Relaxed crystal structures

Ag6SnBi (Pmm2), relaxed in r2SCAN:
{"group": "Pmm2", "cell": {"a": 4.802, "b": 6.143, "c": 5.344}, "sites": [["Ag", "1a", 0, 0, 0], ["Ag", "1d", 0.5, 0.5, 0.3754], ["Ag", "2g", 0, 0.2619, 0.5498], ["Ag", "2h", 0.5, 0.2603, 0.8637], ["Sn", "1b", 0, 0.5, 0.048], ["Bi", "1c", 0.5, 0, 0.37]]}

LaBiBr6 (P-6), relaxed in r2SCAN:
{"group": "P-6", "cell": {"a": 8.344, "c": 4.245}, "sites": [["La", "1c", "1/3", "2/3", 0], ["Bi", "1f", "2/3", "1/3", 0.5], ["Br", "3j", 0.3998, 0.3023, 0], ["Br", "3k", 0.6128, 0.7106, 0.5]]}

BiSbCl6 (Pmn21), relaxed in r2SCAN:
{"group": "Pmn2_1", "cell": {"a": 9.127, "b": 8.031, "c": 6.437}, "sites": [["Bi", "2a", 0, 0.7152, 0.023], ["Cl", "2a", 0, 0.8102, 0.658], ["Cl", "4b", 0.1906, 0.9204, 0.1423], ["Sb", "2a", 0, 0.2258, 0.4907], ["Cl", "2a", 0, 0.3192, 0.8412], ["Cl", "4b", 0.1816, 0.4255, 0.3703]]}

BiSbF6 (Pmn21), relaxed in r2SCAN:
{"group": "Pmn2_1", "cell": {"a": 7.221, "b": 7.138, "c": 4.638}, "sites": [["Bi", "2a", 0, 0.0568, 0.035], ["F", "2a", 0, 0.2812, 0.4511], ["F", "4b", 0.1844, 0.9414, 0.3555], ["Sb", "2a", 0, 0.551, 0.3005], ["F", "2a", 0, 0.763, 0.922], ["F", "4b", 0.1774, 0.4344, 0.0271]]}

BiScCl6 (R3), relaxed in r2SCAN:
{"group": "R3", "cell": {"a": 6.759, "c": 18.356}, "sites": [["Sc", "3a", 0, 0, 0.3333], ["Bi", "3a", 0, 0, 0.6661], ["Cl", "9b", 0.3508, 0.9764, 0.0795], ["Cl", "9b", 0.6297, 0.9733, 0.9211]]}

BiAlCl6 (R3), relaxed in r2SCAN:
{"group": "R3", "cell": {"a": 6.582, "c": 17.958}, "sites": [["Al", "3a", 0, 0, 0.3333], ["Bi", "3a", 0, 0, 0.6629], ["Cl", "9b", 0.3533, 0.963, 0.0781], ["Cl", "9b", 0.6269, 0.947, 0.9241]]}

BiScCl6 (P-31c), relaxed in r2SCAN:
{"group": "P-31c", "cell": {"a": 6.748, "c": 12.43}, "sites": [["Sc", "2c", "1/3", "2/3", 0.25], ["Bi", "2d", "2/3", "1/3", 0.25], ["Cl", "12i", 0.3457, 0.9747, 0.3669]]}

BiScCl6 (C2), relaxed in r2SCAN:
{"group": "C2", "cell": {"a": 6.763, "b": 11.717, "c": 6.523, "beta": 109.82}, "sites": [["Sc", "2a", 0, 0.1667, 0], ["Bi", "2a", 0, 0.8342, 0], ["Cl", "4c", 0.2158, 0.0131, 0.2392], ["Cl", "4c", 0.2383, 0.3143, 0.2369], ["Cl", "4c", 0.7742, 0.1735, 0.2342]]}

YBiCl6 (R3), relaxed in r2SCAN:
{"group": "R3", "cell": {"a": 6.986, "c": 18.599}, "sites": [["Y", "3a", 0, 0, 0.3333], ["Bi", "3a", 0, 0, 0.6669], ["Cl", "9b", 0.3593, 0.992, 0.0808], ["Cl", "9b", 0.6338, 0.9915, 0.9196]]}

YBiCl6 (R3), relaxed in PBEsol:
{"group": "R3", "cell": {"a": 6.95, "c": 19.191}, "sites": [["Y", "3a", 0, 0, 0.3333], ["Bi", "3a", 0, 0, 0.667], ["Cl", "9b", 0.362, 0.9906, 0.0784], ["Cl", "9b", 0.6289, 0.9912, 0.9219]]}

LuBiCl6 (R3), relaxed in PBEsol:
{"group": "R3", "cell": {"a": 6.865, "c": 19.15}, "sites": [["Lu", "3a", 0, 0, 0.3333], ["Bi", "3a", 0, 0, 0.6669], ["Cl", "9b", 0.3576, 0.9849, 0.0778], ["Cl", "9b", 0.6279, 0.9851, 0.9224]]}

LuBiCl6 (C2), relaxed in PBEsol:
{"group": "C2", "cell": {"a": 6.875, "b": 11.89, "c": 6.721, "beta": 109.07}, "sites": [["Lu", "2a", 0, 0.1667, 0], ["Bi", "2a", 0, 0.8336, 0], ["Cl", "4c", 0.2087, 0.0077, 0.2352], ["Cl", "4c", 0.2457, 0.3142, 0.2337], ["Cl", "4c", 0.768, 0.1785, 0.2332]]}

LuBiCl6 (R3), relaxed in r2SCAN:
{"group": "R3", "cell": {"a": 6.896, "c": 18.546}, "sites": [["Lu", "3a", 0, 0, 0.3333], ["Bi", "3a", 0, 0, 0.6666], ["Cl", "9b", 0.3555, 0.9859, 0.0803], ["Cl", "9b", 0.6323, 0.9848, 0.9201]]}

LuBiCl6 (C2), relaxed in r2SCAN:
{"group": "C2", "cell": {"a": 6.91, "b": 11.949, "c": 6.57, "beta": 109.98}, "sites": [["Lu", "2a", 0, 0.1667, 0], ["Bi", "2a", 0, 0.8339, 0], ["Cl", "4c", 0.2145, 0.0076, 0.2429], ["Cl", "4c", 0.2474, 0.3163, 0.2397], ["Cl", "4c", 0.7683, 0.1767, 0.2381]]}

LuBiCl6 (Amm2), relaxed in r2SCAN:
{"group": "Amm2", "cell": {"a": 8.561, "b": 3.795, "c": 12.438}, "sites": [["Lu", "2a", 0, 0, 0.244], ["Bi", "2b", 0.5, 0, 0.7635], ["Cl", "2a", 0, 0, 0.5998], ["Cl", "2b", 0.5, 0, 0.4192], ["Cl", "4c", 0.3096, 0, 0.1527], ["Cl", "4c", 0.1765, 0, 0.8502]]}
